Relaxed surfaces of ZnO3H4 (P31c)

Miller indices refer to the conventional cell with roughly a = 9.9 Å, c = 6.2 Å. A slab's termination, or an adsorbate's site, needn't be the most stable one. Unless it was free, the lattice is the bulk crystal's, which may come from another functional.

A (10-10) slab (48 H, 36 O and 12 Zn atoms), relaxed in r2SCAN:
96
Lattice="6.1925 0 0 0 9.9359 0 0 0 30.5234" pbc="T T F"
O 2.143 5.747 7.068
H 0.205 3.315 7.376
H 2.893 4.262 7.376
H 2.651 6.519 7.353
O 3.202 3.359 7.645
H 4.069 8.561 7.744
H 4.151 3.469 7.819
O 6.005 3.819 8.096
Zn 0.655 5.546 8.093
O 3.707 7.906 8.349
H 4.487 7.391 8.666
H 2.325 2.472 8.818
H 0.855 0.081 8.903
H 0.153 7.635 9.221
O 5.967 6.728 9.293
O 1.824 1.948 9.491
O 0.553 9.283 9.461
Zn 0.102 2.79 9.798
H 3.238 8.751 9.872
H 5.42 0.575 10.1
O 4.968 1.432 10.148
H 1.345 9.172 10.055
Zn 3.135 1.17 10.703
O 2.873 9.133 10.696
O 5.995 4.214 11.11
Zn 6.174 6.174 11.18
H 4.349 4.182 11.704
H 2.228 5.592 11.887
H 0.097 3.861 11.972
O 1.748 6.436 11.955
Zn 3.099 7.85 12.126
O 3.589 4.342 12.313
O 4.82 6.949 12.347
O 2.741 1.727 12.543
H 3.098 2.633 12.625
H 3.933 5.087 12.831
H 1.177 2.296 12.923
H 5.315 7.384 13.065
O 0.445 2.786 13.377
O 2.772 8.816 13.813
H 0.81 6.749 14.039
H 1.239 8.2 14.106
Zn 3.035 0.766 14.236
H 5.266 1.755 14.174
H 0.796 2.818 14.28
O 0.474 7.606 14.333
H 3.131 8.29 14.555
O 4.774 1.352 14.911
O 1.677 1.352 15.544
H 0.035 8.29 15.9
O 3.57 7.606 16.122
Zn 6.131 0.766 16.219
H 3.892 2.818 16.175
H 2.169 1.755 16.281
H 4.335 8.2 16.35
H 3.906 6.749 16.416
O 5.868 8.816 16.642
O 3.541 2.786 17.079
H 2.218 7.384 17.39
H 4.274 2.296 17.532
H 0.837 5.087 17.624
H 0.002 2.633 17.83
O 5.837 1.727 17.912
O 0.493 4.342 18.142
O 1.724 6.949 18.108
Zn 0.003 7.85 18.329
H 3.193 3.861 18.483
O 4.844 6.436 18.501
H 5.325 5.592 18.569
H 1.253 4.182 18.752
O 2.899 4.214 19.346
Zn 3.078 6.174 19.275
Zn 0.038 1.17 19.753
O 5.969 9.133 19.76
O 1.872 1.432 20.307
H 2.323 0.575 20.355
H 4.441 9.172 20.4
H 0.142 8.751 20.584
Zn 3.198 2.79 20.658
O 4.92 1.948 20.964
O 3.65 9.283 20.995
O 2.871 6.728 21.163
H 3.249 7.635 21.234
H 3.951 0.081 21.553
H 5.421 2.472 21.637
H 1.391 7.391 21.789
O 0.611 7.906 22.107
O 2.909 3.819 22.359
Zn 3.751 5.546 22.363
H 1.055 3.469 22.637
H 0.973 8.561 22.712
O 0.106 3.359 22.81
H 3.302 3.315 23.079
H 5.99 4.262 23.079
H 5.747 6.519 23.102
O 5.24 5.747 23.387

A (0001) slab (48 H, 36 O and 12 Zn atoms), relaxed in r2SCAN with the first 36 atoms held:
96
Lattice="9.9359 0 0 -4.968 8.6047 0 0 0 25.7316" pbc="T T F"
O 7.224 0.926 10.832
O 2.158 1.885 10.832
O 5.522 5.794 10.832
H 2.073 0.979 11.164
H 8.052 1.306 11.164
H 4.779 6.32 11.164
H 6.62 1.123 11.593
H 2.63 2.31 11.593
H 5.654 5.172 11.593
O -1.512 3.245 12.08
O 2.913 5.672 12.08
O -1.401 8.292 12.08
H -0.672 3.28 12.569
H 2.464 6.383 12.569
H -1.792 7.547 12.569
O 6.038 1.419 13.162
O 3.178 2.666 13.162
O 5.688 4.519 13.162
Zn 4.167 0.978 13.442
Zn 7.006 3.119 13.442
Zn 3.732 4.507 13.442
H 6.578 0.679 13.504
H 2.267 2.568 13.504
H 6.059 5.358 13.504
O 0.554 2.811 13.928
O -2.81 6.719 13.928
O 2.257 7.679 13.928
H -0.189 2.285 14.26
H 3.084 7.299 14.26
H -2.895 7.626 14.26
H 0.686 3.433 14.689
H -2.338 6.294 14.689
H 1.652 7.482 14.689
O 3.567 0.313 15.176
O 7.881 2.932 15.176
O 3.456 5.359 15.176
O 5.975 1.41 7.015
O 3.201 2.726 7.015
O 5.728 4.47 7.015
H 6.491 0.58 7.191
H 2.225 2.693 7.191
H 6.188 5.331 7.191
O 0.646 3.042 7.548
O -2.657 6.525 7.548
O 2.011 7.643 7.548
Zn 4.217 1.224 7.617
Zn 6.767 3.04 7.617
Zn 3.919 4.341 7.617
H -0.085 2.432 7.696
H 2.904 7.315 7.696
H -2.819 7.463 7.696
H 0.69 3.524 8.411
H -2.261 6.245 8.411
H 1.571 7.44 8.411
O 3.449 0.259 9.009
O 7.987 2.857 9.009
O 3.468 5.488 9.009
H 2.983 0.943 9.535
H 7.628 2.112 9.535
H 4.293 5.55 9.535
O 0.748 4.088 10.014
O -1.801 5.912 10.014
O 1.053 7.209 10.014
H 1.115 3.252 10.367
Zn -1.188 4.115 10.399
Zn 1.998 5.518 10.399
H -2.709 6.013 10.367
Zn -0.81 7.576 10.399
H 1.594 7.944 10.367
H 3.297 1.1 15.685
H 7.335 2.306 15.685
H 4.272 5.2 15.685
O 0.692 4.068 16.242
O -1.791 5.972 16.242
O 1.1 7.17 16.242
H 1.136 3.293 16.642
Zn -1.23 4.09 16.58
Zn 2.041 5.494 16.58
H -2.685 5.974 16.642
Zn -0.811 7.625 16.58
H 1.548 7.942 16.642
O 6.565 1.155 17.126
O 2.685 2.342 17.126
O 5.653 5.108 17.126
H 5.683 1.04 17.538
H 3.027 3.163 17.538
H 6.194 4.402 17.538
H 3.089 1.596 17.636
H 7.009 1.877 17.636
H 4.805 5.132 17.636
O 4.072 0.247 18.03
O 7.686 3.403 18.03
O 3.146 4.955 18.03
H -1.899 3.539 18.911
H 2.852 5.19 18.911
H -0.953 8.48 18.911

A (10-11) slab (72 H, 54 O and 18 Zn atoms), relaxed in r2SCAN with the first 71 atoms held:
144
Lattice="9.9359 0 0 4.968 10.6014 0 0 0 29.6141" pbc="T T F"
H 12.009 5.11 11.426
O 3.567 6.693 11.414
H 13.112 7.584 11.376
H 8.052 4.845 11.616
O 2.158 4.18 11.686
H 6.62 5.244 11.858
O 12.093 9.049 11.996
H 11.027 2.827 12.136
O 3.456 0.281 12.214
O 10.656 1.947 12.349
H 12.566 9.839 12.365
H 4.296 0.594 12.592
Zn 8.7 2.1 12.583
H 2.63 4.28 12.551
O 7.224 8.271 12.557
H 8.052 8.773 12.604
H 12.009 8.508 12.795
H 6.578 6.72 13.149
H 6.62 8.875 13.059
O 6.038 5.92 13.305
Zn 4.167 6.441 13.274
O 8.146 0.443 13.431
Zn 2.038 0.974 13.393
O 8.424 3.805 13.493
H 7.235 0.563 13.766
H 9.264 4.063 13.91
O 5.522 1.008 13.969
O 3.178 4.908 14.033
H 5.654 1.957 14.223
O 6.038 10.032 14.16
H 12.203 5.187 14.253
O 13.503 7.994 14.293
H 4.779 0.774 14.546
Zn 7.006 4.703 14.525
Zn 14.103 9.837 14.644
O 10.49 5.237 14.739
H 9.747 5.859 14.701
O 2.913 1.835 14.91
H 6.578 9.631 14.869
O 5.688 3.404 15.116
H 13.112 7.675 15.125
Zn 3.732 3.576 15.335
H 2.464 1.544 15.723
H 10.622 5.177 15.72
O 7.881 5.868 15.823
H 7.432 6.731 15.805
H 6.059 2.923 15.882
O 7.224 8.576 16.151
H 8.144 0.6 16.402
O 13.503 10.311 16.44
H 12.009 8.727 16.452
H 8.052 8.462 16.643
O 12.093 7.797 16.712
H 6.62 8.861 16.884
O 7.125 2.065 17.022
O 3.456 3.898 17.241
H 11.027 6.444 17.163
H 7.598 2.855 17.392
O 10.656 5.564 17.375
O 2.257 1.286 17.583
H 3.084 1.788 17.631
H 4.296 4.211 17.618
Zn 8.7 5.718 17.609
H 12.566 7.897 17.578
H 7.041 1.523 17.821
H 1.652 1.891 18.085
H 6.578 10.337 18.176
O 6.038 9.537 18.331
Zn 14.103 10.058 18.3
Zn 11.973 4.591 18.42
O 8.146 4.06 18.458
O 5.808 9.129 7.623
H 6.206 10.005 7.568
H 6.547 2.975 8.045
O 7.807 4.333 8.138
H 10.03 4.629 8.169
H 7.167 5.059 8.248
Zn 13.878 9.199 8.218
O 5.953 2.236 8.271
O 13.253 7.471 8.369
H 12.27 7.507 8.476
O 8.486 0.332 8.631
O 10.624 7.866 8.63
H 11.494 4.543 8.73
Zn 4.234 2.683 8.791
Zn 6.754 8.047 8.832
H 9.27 0.833 8.95
O 3.176 1.136 9.009
O 10.556 4.42 8.951
H 8.03 4.102 9.05
O 6.038 6.325 9.148
H 10.592 8.752 9.064
H 2.246 1.376 9.229
H 10.09 7.31 9.207
O 3.478 4.331 9.341
H 10.473 2.674 9.424
Zn 6.928 1.082 9.546
O 10.589 1.726 9.648
Zn 4.116 6.182 9.62
H 6.552 5.935 9.892
O 8.005 8.676 10.041
O 10.686 10.235 10.014
H 3.056 4.108 10.206
Zn 8.767 10.477 10.357
H 10.582 1.7 10.643
H 11.072 9.781 10.795
O 7.694 2.236 10.887
H 7.236 3.089 10.938
H 7.625 8.41 10.908
O 7.225 4.967 11.119
O 8.438 7.446 18.444
H 7.234 4.197 18.787
H 9.257 7.647 18.938
O 5.552 4.706 19.023
O 13.093 8.493 18.951
O 10.992 3.036 19.109
O 8.365 0.999 19.166
H 12.209 8.767 19.274
H 5.68 5.628 19.367
H 4.838 4.394 19.598
Zn 7.078 8.405 19.578
Zn 9.089 2.769 19.651
H 1.511 2.688 19.907
O 2.952 5.435 19.946
H 8.002 0.657 20.025
O 10.541 8.474 20.123
O 5.693 7.092 20.231
Zn 3.716 7.259 20.367
H 9.728 8.938 20.475
H 12.322 5.254 20.703
H 11.069 8.241 20.911
O 8.138 9.247 20.867
H 6.026 6.864 21.106
H 7.81 10.119 21.104
O 1.724 1.802 21.462
O 7.549 0.195 21.574
O 9.166 2.605 21.556
H 10.728 2.091 21.693
O 12.745 8.026 21.841
H 12.718 9.868 21.819
H 8.188 0.79 21.992
H 8.948 3.388 22.063
H 2.277 2.029 22.213
H 12.85 7.63 22.707

A (10-12) slab (96 H, 72 O and 24 Zn atoms), relaxed in r2SCAN with the first 79 atoms held:
192
Lattice="9.9359 0 0 0 18.2897 0 0 0 27.1098" pbc="T T F"
H 6.62 2.511 11.22
O 3.567 4.027 11.192
Zn 8.7 8.049 11.192
H 4.779 10.418 11.209
H 3.176 4.894 11.4
O 8.535 12.583 11.404
O 8.146 15.753 11.414
H 1.091 7.27 11.538
Zn 2.038 16.274 11.523
H 2.63 1.394 11.622
O 1.07 14.579 11.836
H 7.235 15.776 11.768
H 5.654 9.482 12.002
H 8.144 12.047 12.116
O 5.522 16.148 12.085
Zn 9.135 14.259 12.248
O 2.913 10.118 12.29
O 8.424 0.679 12.396
O 2.158 6.132 12.399
H 1.61 13.998 12.407
H 2.464 10.953 12.51
H 4.779 15.765 12.576
H 5.654 16.991 12.59
O 7.224 5.229 12.723
O 6.038 2.764 12.797
H 9.264 0.812 12.868
Zn 4.167 3.273 12.91
H 6.578 3.576 12.867
H 8.052 5.699 12.907
H 2.073 5.392 13.018
H 2.63 6.79 12.971
O 8.424 7.834 13.112
O 3.178 1.59 13.219
O 2.913 16.685 13.218
H 6.62 5.672 13.373
O 2.257 12.632 13.35
H 2.267 1.798 13.507
Zn 7.006 1.258 13.635
H 9.264 8.032 13.561
O 5.688 9.4 13.7
H 6.059 10.304 13.737
O 7.125 11.729 13.675
H 7.041 12.694 13.681
H 3.084 12.387 13.791
O 5.688 18.136 13.846
H 2.464 16.182 13.919
O 0.554 1.713 13.989
Zn 3.732 9.483 13.966
H 9.747 2.321 14.123
H 1.652 12.704 14.133
O 8.535 14.22 14.105
Zn 3.732 18.242 14.105
O 3.567 4.486 14.317
O 3.178 7.656 14.327
H 8.144 15.087 14.313
Zn 7.006 8.177 14.436
H 7.598 11.587 14.535
H 6.059 17.463 14.451
O 6.038 6.483 14.749
H 2.267 7.679 14.681
H 0.686 1.385 14.915
H 3.176 3.951 15.03
O 0.554 8.052 14.999
O 7.881 2.022 15.204
Zn 4.167 6.162 15.161
H 6.578 5.902 15.321
O 3.456 10.872 15.31
O 7.125 16.325 15.312
H 7.432 2.856 15.423
H 9.747 7.669 15.489
H 0.686 8.895 15.504
O 2.257 15.423 15.637
O 1.07 12.957 15.71
H 4.296 11.005 15.782
Zn 9.135 13.466 15.823
H 1.61 13.769 15.781
H 3.084 15.892 15.821
H 7.041 15.585 15.931
H 7.598 16.983 15.884
O 3.146 17.575 7.337
O 5.84 0.852 7.379
H 2.164 17.611 7.515
Zn 3.953 0.957 7.638
H 6.247 1.7 7.591
H 3.769 11.656 7.818
O 5.645 7.257 7.938
H 6.028 8.175 7.891
O 6.659 9.7 7.862
H 9.902 18.173 7.907
H 5.95 10.342 8.045
O 5.775 16.104 7.968
O 0.626 17.486 8.036
Zn 6.729 17.664 8.28
O 3.103 5.56 8.44
H 6.249 15.356 8.427
O 4.324 11.241 8.484
Zn 3.953 16.33 8.501
O 3.293 2.391 8.585
H 2.134 5.582 8.61
Zn 3.843 7.24 8.579
H 7.253 9.729 8.634
H 3.85 10.421 8.734
O 5.921 4.316 8.878
O 0.517 6.118 8.913
Zn 6.626 6.075 8.997
H 0.661 17.397 9.025
O 7.293 14.397 9.242
H 2.8 2.011 9.346
Zn 4.022 4.063 9.309
H 9.677 5.667 9.263
O 8.003 0.029 9.439
H 6.467 3.724 9.43
O 3.492 8.808 9.544
H 0.642 6.842 9.571
O 2.173 13.256 9.643
H 7.116 13.526 9.612
H 7.669 0.905 9.727
H 1.58 11.644 9.722
O 1.075 10.801 9.785
H 3.107 13.257 9.875
H 7.667 14.904 10.004
H 4.312 8.973 10.065
O 8.121 9.702 10.304
O 3.536 15.968 10.261
O 7.23 2.476 10.426
O 7.856 6.441 10.357
Zn 9.326 11.194 10.423
H 1.739 13.762 10.369
H 7.224 9.922 10.631
O 0.746 17.462 10.698
H 1.102 0.082 10.769
O 2.05 1.538 10.818
Zn 2.006 9.37 10.76
H 4.358 16.071 10.789
H 8.086 2.435 10.876
O 0.719 7.931 10.913
H 1.746 2.44 10.984
H 7.529 5.927 11.13
O 5.503 9.787 11.064
Zn 8.771 17.551 11.153
O 8.026 8.423 16.037
O 8.147 11.761 16.043
O 3.529 17.961 15.996
H 1.679 15.857 16.324
H 4.343 0.006 16.415
O 6.619 4.401 16.443
H 7.267 11.946 16.427
O 0.726 1.365 16.567
Zn 2.02 11.448 16.569
H 1.141 2.239 16.69
H 7.529 7.927 16.733
O 2.698 3.415 16.817
O 0.644 10.047 16.79
Zn 8.734 1.434 16.912
H 5.783 4.671 16.855
O 4.025 5.81 17.032
Zn 8.627 10.057 16.995
H 7.092 3.881 17.15
H 3.107 4.281 17.065
O 5.564 11.443 17.112
O 8.489 14.721 17.143
O 8.139 17.861 17.205
Zn 2.104 0.139 17.324
H 3.04 2.754 17.457
H 3.519 6.473 17.51
H 1.08 9.496 17.472
H 4.752 11.644 17.633
O 1.119 16.768 17.632
H 7.244 18.006 17.574
H 6.104 10.84 17.685
O 5.686 0.717 17.753
H 6.231 1.517 17.9
H 5.735 7.025 17.863
O 7.754 2.621 18.022
H 8.317 14.241 17.963
O 6.635 7.321 18.06
Zn 9.094 16.432 18.096
H 4.824 0.892 18.208
O 3.071 11.597 18.159
H 6.604 8.228 18.422
O 7.387 9.954 18.44
H 1.461 16.333 18.423
O 3.177 1.206 18.477
O 2.502 8.996 18.557
H 2.821 9.936 18.588
H 2.756 12.23 18.807
H 8.113 2.829 18.886
H 7.645 10.369 19.265
H 2.869 1.308 19.379
H 2.342 8.748 19.471
O 9.291 15.674 19.77
H 8.901 16.15 20.504
